Relaxed structures: amorphous Sb30Ge8Se62

A learned potential made each cell by melting and quenching, and DFT then relaxed it at 0 K.

A cell of the glass, with its volume free (8 Ge, 30 Sb and 62 Se atoms), relaxed in r2SCAN+rVV10:
100
Lattice="14.6116 0 0 0 14.6116 0 0 0 14.6116" pbc="T T T"
Sb 9.758 5.09 0.043
Sb 14.315 5.657 0.08
Sb 5.859 9.995 0.126
Se 2.962 3.303 0.312
Se 8.895 2.55 0.365
Ge 14.278 13.338 0.549
Se 12.938 0.673 0.593
Sb 10.356 11.961 0.625
Se 9.694 9.471 0.891
Sb 6.473 13.978 0.888
Se 13.213 11.35 1.406
Se 12.746 4.09 1.538
Se 4.859 12.058 1.583
Se 14.037 7.751 1.73
Se 1.538 13.995 1.791
Sb 6.678 6.371 1.855
Sb 0.276 1.736 2.005
Se 2.258 10.194 1.976
Se 5.726 2.408 2.321
Se 2.96 6.212 2.412
Se 6.025 8.742 2.577
Ge 1.554 8.085 2.786
Sb 8.302 2.47 2.858
Se 9.03 6.569 3.089
Se 8.735 14.522 3.055
Sb 8.962 9.178 3.367
Sb 12.361 5.784 3.525
Se 12.534 12.923 4.16
Se 11.487 9.036 4.303
Se 2.675 3.137 4.446
Sb 1.845 11.043 4.422
Se 3.514 14.34 4.445
Se 14.079 1.199 4.453
Sb 5.563 12.774 4.735
Se 14.593 5.28 4.809
Se 11.28 3.861 5.026
Se 5.952 4.878 4.989
Sb 3.351 5.574 4.956
Sb 10.542 14.393 5.047
Se 1.142 8.595 5.073
Sb 4.787 1.873 5.314
Ge 11.508 11.121 5.331
Se 4.235 10.65 5.366
Ge 13.534 3.274 5.468
Se 9.373 12.14 5.663
Se 8.873 6.694 6.546
Ge 6.636 6.011 6.959
Se 5.327 7.987 6.97
Se 6.222 13.835 7.118
Se 12.985 10.921 7.193
Se 2.243 13.248 7.309
Se 12.217 6.861 7.385
Sb 13.999 0.36 7.611
Se 14.107 2.968 7.739
Se 3.947 2.153 7.784
Se 11.412 0.181 8.024
Ge 4.158 14.457 8.085
Se 2.527 5.584 8.283
Sb 7.923 2.776 8.45
Ge 10.203 5.968 8.359
Se 9.51 10.23 8.52
Sb 11.759 9.13 8.643
Se 10.455 3.67 8.745
Ge 3.822 7.477 8.75
Se 2.292 9.294 8.765
Se 6.032 10.77 8.895
Se 6.557 4.906 9.032
Sb 0.49 7.476 9.289
Sb 7.423 8.745 9.644
Sb 1.747 12.71 9.819
Se 8.921 13.382 10.034
Se 14.581 0.057 10.141
Sb 11.576 13.326 10.219
Se 3.974 13.947 10.402
Se 10.256 7.2 10.45
Se 13.499 9.463 10.485
Sb 1.048 4.211 10.623
Se 7.177 2.123 10.79
Se 4.918 7.446 10.875
Se 3.296 3.099 11.134
Sb 6.57 11.909 11.196
Sb 11.974 5.391 11.418
Se 11.411 0.804 11.726
Se 1.152 6.639 11.696
Sb 8.842 0.446 12.025
Se 7.878 9.784 11.962
Sb 3.185 9.045 12.104
Se 9.989 4.038 12.285
Se 14.438 3.109 12.731
Se 4.333 11.332 12.652
Se 11.16 11.219 12.849
Sb 2.126 1.75 13.028
Se 0.299 12.532 13.019
Se 5.232 0.51 13.45
Se 12.277 6.884 13.526
Sb 13.522 10.375 13.56
Se 7.616 6.469 14.018
Se 7.968 12.5 13.956
Sb 5.525 2.945 14.381
Se 3.969 8.149 14.392

A cell of the glass, with its volume free (8 Ge, 30 Sb and 62 Se atoms), relaxed in r2SCAN+rVV10:
100
Lattice="14.5367 0 0 0 14.5367 0 0 0 14.5367" pbc="T T T"
Se 10.019 14.069 0.007
Ge 9.154 7.297 0.362
Se 7.897 2.659 0.503
Se 4.41 12.819 0.571
Se 0.443 2.121 1.037
Sb 5.152 6.887 1.094
Sb 13.444 0.032 1.199
Sb 7.432 0.091 1.18
Se 10.897 8.477 1.441
Sb 3.169 10.795 1.637
Se 7.625 6.396 1.931
Se 0.612 5.798 1.965
Ge 13.965 11.134 1.994
Se 5.453 9.375 2.153
Se 0.816 13.033 2.266
Se 11.784 11.885 2.422
Se 5.36 1.429 2.754
Sb 2.534 4.238 2.763
Se 10.618 4.098 2.869
Sb 8.059 3.368 3.114
Se 12.235 0.868 3.328
Se 4.481 5.89 3.335
Se 0.155 9.422 3.444
Se 6.776 12.469 3.56
Sb 10.306 6.493 3.787
Se 8.876 1.058 3.893
Se 3.457 11.898 3.942
Se 9.029 9.563 4.15
Sb 13.668 2.908 4.224
Se 12.727 6.667 4.776
Sb 6.424 0.395 4.868
Sb 5.165 9.714 4.887
Sb 11.827 10.977 4.903
Ge 8.384 11.647 5.02
Se 1.406 4.986 5.12
Se 0.776 1.129 5.169
Sb 1.414 10.699 5.442
Se 10.249 12.995 5.376
Se 3.005 8.519 5.619
Sb 2.677 2.707 5.852
Se 6.404 7.408 5.885
Se 13.572 12.681 6.013
Se 6.387 3.056 6.266
Se 9.49 5.611 6.309
Se 12.457 3.064 6.581
Ge 11.908 5.353 6.571
Sb 8.647 8.402 6.685
Se 3.87 0.216 6.891
Se 7.533 11.188 7.282
Sb 8.61 2.44 7.545
Se 14.464 9.278 7.58
Sb 2.092 5.887 7.939
Se 3.305 11.479 7.964
Se 11.154 10.013 8.106
Se 2.024 3.334 8.35
Sb 5.168 1.799 8.365
Sb 13.273 11.604 8.394
Se 12.6 6.438 8.575
Se 10.678 13.706 8.649
Sb 5.344 8.288 8.699
Ge 9.519 11.644 8.676
Se 7.411 0.464 8.754
Se 4.607 5.781 8.783
Sb 2.151 9.303 9.053
Se 7.969 4.36 9.227
Se 0.891 14.231 9.21
Se 7.811 8.25 9.473
Ge 2.477 12.578 9.884
Se 11.68 4.827 10.062
Se 1.188 6.655 10.388
Sb 14.041 3.867 10.761
Se 8.718 11.498 10.905
Se 1.319 10.832 11.013
Se 4.154 13.794 11.04
Se 4.558 8.805 11.216
Sb 7.255 3.047 11.321
Sb 10.159 13.689 11.326
Ge 0.536 0.554 11.408
Se 12.907 1.54 11.383
Sb 8.92 6.745 11.51
Sb 3.51 6.477 11.632
Se 12.44 12.441 11.713
Se 2.097 2.313 11.825
Se 9.799 2.592 11.759
Se 12.048 8.546 11.939
Se 6.895 5.38 12.438
Sb 5.486 12.336 12.769
Se 6.587 0.1 13.131
Se 8.143 8.609 13.234
Se 0.953 13.647 13.213
Se 13.917 4.697 13.266
Sb 11.627 10.675 13.418
Se 2.137 7.66 13.614
Se 10.438 5.585 13.808
Sb 12.558 7.229 14.14
Sb 2.426 1.157 14.171
Sb 10.409 2.046 14.266
Ge 1.419 5.531 14.307
Se 14.047 10.172 14.345
Se 3.355 4.187 14.428

A cell of the glass, with its volume free (8 Ge, 30 Sb and 62 Se atoms), relaxed in r2SCAN+rVV10:
100
Lattice="14.5422 0 0 0 14.5422 0 0 0 14.5422" pbc="T T T"
Se 11.77 6.459 0.033
Se 7.391 12.421 0.463
Sb 9.98 11.965 0.586
Sb 13.877 8.517 0.679
Se 5.249 1.284 0.789
Sb 9.444 4.732 0.762
Se 0.911 1.494 1.052
Se 10.644 14.448 1.424
Sb 0.389 3.972 1.579
Se 1.05 10.264 1.634
Sb 5.877 3.634 1.839
Se 5.831 8.888 1.755
Se 3.988 12.538 1.789
Se 8.295 2.599 1.898
Se 11.709 3.982 1.91
Ge 8.181 8.449 2.001
Se 12.039 8.367 2.523
Se 2.746 4.3 2.628
Sb 6.338 11.39 2.625
Ge 4.678 0.027 2.709
Se 8.436 6.201 2.733
Sb 2.971 6.899 2.733
Se 8.964 10.113 3.438
Sb 11.802 2.161 3.79
Se 0.329 13.206 3.806
Se 12.395 10.28 3.925
Se 3.003 1.121 3.954
Se 14.221 3.209 4.135
Se 0.689 7.272 4.061
Sb 0.49 10.547 4.143
Se 6.447 14.046 4.333
Se 3.877 9.849 4.463
Se 4.494 6.115 4.659
Sb 8.043 1.56 4.827
Sb 12.663 5.463 4.879
Se 6.115 3.261 5.037
Sb 5.81 8.283 5.23
Se 9.904 13.148 5.523
Se 10.207 7.158 5.56
Se 10.838 3.692 5.668
Sb 4.423 1.491 6.066
Ge 0.089 13.689 6.082
Sb 10.67 9.603 6.314
Sb 1.539 6.75 6.501
Se 13.016 0.874 6.578
Se 2.717 3.392 6.743
Sb 3.312 10.336 7.007
Se 13.437 11.866 7.117
Ge 11.712 13.475 7.07
Se 13.8 5.674 7.22
Se 7.416 5.783 7.242
Se 1.999 14.115 7.44
Se 7.8 1.186 7.52
Se 1.037 9.122 7.461
Ge 8.632 13.529 7.534
Se 4.957 8.483 7.711
Se 6.985 11.913 7.947
Sb 9.741 6.602 8.118
Se 12.229 8.833 8.365
Se 8.693 9.073 8.37
Sb 1.421 1.929 8.462
Sb 6.657 4.097 9.09
Se 10.476 13.384 9.08
Sb 5.476 13.677 9.293
Se 12.126 3.606 9.59
Se 3.679 1.911 9.752
Se 3.512 12.042 9.882
Sb 10.565 9.903 10.052
Sb 10.003 2.464 10.481
Se 2.832 8.241 10.51
Se 5.07 5.59 10.588
Se 8.581 4.643 10.723
Se 14.072 6.99 10.708
Se 0.15 11.18 10.772
Se 6.386 9.502 11.133
Se 10.149 7.685 11.323
Ge 4.97 11.256 11.627
Se 0.647 0.515 11.664
Sb 1.649 5.348 11.66
Sb 12.325 5.205 11.752
Se 6.259 13.261 11.78
Se 6.245 2.043 11.949
Sb 0.896 8.985 12.097
Sb 3.701 1.06 12.233
Ge 5.307 4.132 12.483
Sb 4.553 8.058 12.519
Sb 1.305 12.672 12.573
Se 10.16 12.99 12.713
Se 14.3 3.876 12.794
Se 10.665 2.533 13.005
Se 3.15 3.439 13.284
Ge 10.793 8.311 13.536
Se 3.653 10.413 13.457
Se 12.383 10.065 13.588
Sb 13.636 0.807 13.835
Se 2.162 6.678 13.803
Sb 9.093 0.524 13.973
Se 8.607 8.866 14.228
Se 6.34 5.268 14.258
Se 14.102 12.888 14.51

A cell of the glass, with its volume free (8 Ge, 30 Sb and 62 Se atoms), relaxed in r2SCAN+rVV10:
100
Lattice="14.4857 0 0 0 14.4857 0 0 0 14.4857" pbc="T T T"
Se 6.4 2.107 0.017
Sb 12.586 5.159 0.042
Sb 5.184 9.554 0.338
Sb 1.145 10.399 0.389
Ge 9.492 6.991 0.485
Se 11.565 8.148 0.661
Sb 8.644 12.623 0.774
Se 3.363 4.218 1.048
Se 14.47 12.445 1.498
Se 9.852 2.629 1.731
Se 3.496 11.023 1.677
Se 8.199 10.315 1.927
Se 0.079 8.735 2.146
Sb 5.106 1.855 2.239
Se 13.506 4.632 2.404
Sb 4.872 5.94 2.397
Se 10.388 13.374 2.584
Se 8.95 6.461 2.724
Se 6.872 14.431 2.796
Ge 9.109 0.834 3.18
Se 13.008 0.977 3.203
Sb 13.393 10.782 3.212
Se 6.486 3.832 3.343
Sb 11.641 3.174 3.61
Se 2.747 6.362 3.725
Sb 6.413 11.094 3.679
Sb 0.838 1.978 3.804
Sb 10.446 8.265 3.984
Se 5.903 8.571 4.211
Sb 3.295 8.862 4.44
Se 0.725 10.965 5.039
Se 1.381 14.3 5.118
Se 12.196 6.776 5.242
Se 9.156 1.535 5.359
Se 3.658 3.139 5.35
Se 8.164 11.635 5.535
Se 14.273 3.271 5.879
Sb 6.202 3.006 5.953
Se 8.839 8.141 6.058
Se 4.264 11.79 6.189
Sb 8.871 5.523 6.267
Se 11.944 14.452 6.399
Se 11.572 10.608 6.467
Sb 6.454 13.319 6.497
Se 6.345 5.451 6.829
Sb 0.912 5.405 6.957
Se 3.301 8.163 6.952
Ge 13.879 10.777 6.976
Sb 14.409 0.188 7.296
Sb 11.773 8.133 7.521
Sb 2.797 2.07 7.554
Sb 11.701 3.764 7.62
Ge 4.623 9.972 7.703
Se 14.262 8.734 8.062
Se 6.803 9.252 8.302
Se 0.304 12.378 8.478
Ge 11.152 0.315 8.628
Se 5.132 1.709 8.594
Se 13.353 5.531 8.6
Se 9.778 5.254 8.711
Se 2.412 4.328 8.791
Se 9.006 1.288 8.878
Se 6.81 12.8 8.986
Se 12.556 2.105 9.483
Se 11.275 12.655 9.623
Sb 4.501 13.786 9.667
Se 3.674 10.549 9.801
Se 4.962 6.783 10.19
Se 9.802 9.81 10.435
Se 1.485 1.073 10.561
Se 1.36 7.325 10.562
Sb 5.714 9.222 10.747
Sb 9.761 2.649 10.987
Se 7.24 3.303 11.236
Sb 9.332 12.314 11.285
Se 11.926 6.793 11.495
Se 4.013 3.518 11.67
Sb 7.784 5.805 11.83
Se 5.492 0.207 11.875
Sb 1.389 3.158 12.132
Ge 14.104 7.565 12.136
Sb 3.308 6.529 12.197
Se 13.221 13.774 12.395
Se 13.578 9.864 12.58
Se 2.293 12.388 12.597
Ge 0.98 14.373 12.574
Se 9.713 0.64 12.744
Sb 10.967 9.044 12.652
Se 12.865 2.995 12.943
Se 3.452 9.097 12.923
Se 6.078 11.557 13.353
Se 8.373 8.461 13.466
Se 10.593 11.708 13.607
Se 9.466 4.954 13.714
Ge 4.978 3.853 13.791
Se 6.015 6.005 13.796
Sb 4.353 13.443 13.862
Se 0.408 6.296 14.013
Sb 11.981 0.863 14.14
Se 1.685 1.479 14.195

A cell of the glass, with its volume free (8 Ge, 30 Sb and 62 Se atoms), relaxed in r2SCAN+rVV10:
100
Lattice="14.5168 0 0 0 14.5168 0 0 0 14.5168" pbc="T T T"
Se 5.505 6.09 0.018
Ge 11.249 4.298 0.197
Se 4.22 9.803 0.187
Se 4.117 2.688 0.522
Sb 7.475 2.901 0.65
Se 7.376 0.283 0.823
Se 7.996 8.802 0.878
Se 9.574 12.266 1.093
Se 10.084 2.506 1.229
Sb 12.652 14.396 1.242
Se 0.191 1.501 1.285
Sb 6.41 10.784 1.302
Se 11.688 9.051 1.458
Sb 0.625 4.891 1.901
Se 12.53 5.275 1.925
Se 13.904 12.214 1.857
Se 0.485 7.326 2.742
Se 8.947 5.895 2.865
Se 6.349 3.477 2.953
Sb 3.035 7.763 3.047
Sb 11.808 11.115 3.04
Se 5.988 9.714 3.617
Se 4.254 13.048 3.599
Se 11.706 0.324 3.659
Sb 0.533 1.149 3.835
Se 2.964 2.052 3.92
Sb 7.049 0.638 4.102
Sb 10.923 7.131 4.06
Se 13.811 3.303 4.624
Se 3.547 5.664 4.565
Se 13.321 9.733 4.675
Sb 8.073 4.462 4.842
Ge 5.875 11.747 4.814
Se 9.154 1.967 4.876
Se 8.024 12.741 4.915
Ge 3.664 0.202 5.23
Se 2.584 9.156 5.222
Se 9.631 9.206 5.154
Sb 0.536 12.351 5.235
Se 12.68 13.582 5.458
Se 6.75 7.336 5.926
Se 10.457 5.609 6.184
Ge 2.449 6.994 6.198
Se 5.642 0.815 6.359
Sb 0.756 3.746 6.738
Se 0.244 6.299 6.715
Sb 11.883 10.605 6.706
Se 1.95 14.068 6.723
Se 5.05 11.221 6.965
Se 5.38 3.962 7.103
Sb 11.061 2.482 7.232
Sb 8.999 7.71 7.285
Se 14.332 11.518 7.565
Ge 5.685 6.233 7.719
Se 12.121 8.314 7.922
Se 3.561 7.139 8.298
Sb 6.907 12.452 8.289
Se 13.39 3.276 8.538
Se 9.219 3.834 8.556
Se 10.544 0.427 8.781
Se 8.3 10.285 8.955
Se 3.946 0.971 9.054
Ge 4.477 3.273 9.199
Se 7.065 6.638 9.601
Sb 13.412 13.574 9.591
Sb 7.881 1.941 9.75
Se 2.34 4.187 9.7
Se 0.77 8.819 9.692
Sb 6.076 9.11 9.803
Sb 1.589 1.637 9.937
Se 11.861 11.601 10.23
Se 5.082 12.028 10.171
Se 11.738 5.708 10.335
Sb 12.791 9.169 10.292
Se 1.315 12.911 10.644
Se 6.139 3.697 10.824
Sb 11.448 2.094 10.865
Sb 2.275 10.046 11.425
Se 3.488 7.624 11.716
Sb 13.919 5.347 11.818
Se 8.505 12.848 11.764
Se 12.496 0.017 11.99
Se 5.588 0.66 12.145
Se 9.092 2.278 12.061
Sb 10.811 7.283 12.162
Se 7.054 9.087 12.227
Sb 6.036 12.632 12.527
Se 1.624 1.789 12.568
Se 12.812 3.3 13.197
Sb 3.72 4.607 13.238
Sb 0.757 13.002 13.212
Se 13.142 7.267 13.342
Ge 5.144 8.118 13.323
Se 0.621 10.382 13.397
Ge 3.655 0.926 13.461
Sb 9.443 14.308 13.758
Se 9.577 5.728 13.857
Se 1.519 5.804 14.086
Sb 9.981 10.115 14.282
Se 3.151 13.284 14.318

A cell of the glass, with its volume free (8 Ge, 30 Sb and 62 Se atoms), relaxed in r2SCAN+rVV10:
100
Lattice="14.5452 0 0 0 14.5452 0 0 0 14.5452" pbc="T T T"
Ge 7.175 11.948 0.036
Sb 11.074 6.28 0.297
Sb 12.93 10.117 0.447
Se 0.049 2.386 0.596
Se 5.792 13.698 0.767
Se 5.633 3.681 0.88
Sb 0.336 14.328 0.903
Sb 9.26 2.067 1.222
Sb 3.721 12.125 1.323
Se 6.632 7.762 1.458
Se 8.502 10.887 1.704
Se 0.649 10.957 1.743
Sb 7.453 5.348 1.774
Sb 10.406 12.652 1.86
Se 13.673 7.398 1.974
Se 11.319 3.441 2.071
Se 2.955 8.032 2.21
Se 2.598 14.337 2.208
Se 9.961 7.411 2.523
Se 9.109 0.066 2.925
Ge 0.864 8.846 2.862
Se 13.366 0.127 3
Sb 3.199 5.297 3.412
Se 4.891 11.353 3.49
Se 3.826 2.588 3.864
Se 0.718 4.46 3.927
Sb 9.983 4.565 4.045
Sb 12.083 7.949 3.987
Se 11.422 11.527 4.006
Se 6.248 5.477 4.116
Sb 6.395 2.893 4.292
Sb 0.688 0.454 4.745
Sb 3.833 9.315 4.833
Se 0.411 8.896 5.136
Se 12.158 5.557 5.23
Se 7.633 12.283 5.315
Se 0.966 12.393 5.267
Se 6.305 8.494 5.432
Se 9.949 2.365 5.453
Se 4.519 14.166 5.476
Ge 9.846 11.659 5.789
Se 3.358 6.103 5.888
Sb 0.742 5.864 6.11
Sb 3.564 1.862 6.429
Ge 2.97 12.737 6.53
Se 13.52 1.058 6.628
Se 5.983 2.913 6.849
Se 8.529 5.658 6.852
Se 9.612 9.59 6.932
Sb 6.947 10.399 7.048
Se 10.758 13.364 7.218
Se 3.889 10.721 7.268
Sb 9.115 3.233 7.775
Sb 11.081 6.573 7.803
Sb 14.145 13.443 7.945
Se 0.842 3.876 7.988
Sb 13.068 9.92 8.143
Se 2.139 14.074 8.31
Sb 6.277 5.85 8.379
Se 7.364 14.522 8.403
Se 11.517 4.151 8.685
Se 13.554 7.395 8.77
Sb 9.204 12.842 9.244
Se 0.669 10.73 9.35
Se 4.504 1.95 9.843
Se 6.296 8.163 9.807
Se 3.705 5.34 9.89
Se 7.308 4.35 10.172
Sb 1.045 5.148 10.194
Se 11.682 10.709 10.228
Se 9.75 7.116 10.301
Ge 6.237 0.435 10.414
Se 13.905 14.264 10.502
Se 10.545 0.088 10.55
Se 2.568 8.836 10.933
Ge 4.383 7.354 10.954
Se 0.774 2.691 11.128
Sb 2.998 0.24 11.175
Sb 10.037 4.664 11.223
Se 5.021 13.137 11.249
Sb 13.889 11.853 11.369
Sb 12.091 7.819 11.456
Se 7.357 1.573 12.249
Se 12.498 5.354 12.292
Ge 9.202 0.125 12.485
Se 1.723 12.158 12.61
Se 8.707 12.377 12.777
Sb 4.738 4.095 13.017
Se 14.349 8.907 13.13
Se 4.944 6.947 13.245
Ge 1.531 2.866 13.394
Sb 2.275 9.751 13.404
Sb 7.309 8.109 13.519
Se 12.507 12.297 13.542
Se 3.525 1.521 13.563
Se 10.706 8.638 13.641
Se 5.758 10.303 13.641
Se 8.868 5.309 13.709
Se 2.371 5.041 13.753
Se 10.816 1.059 13.963
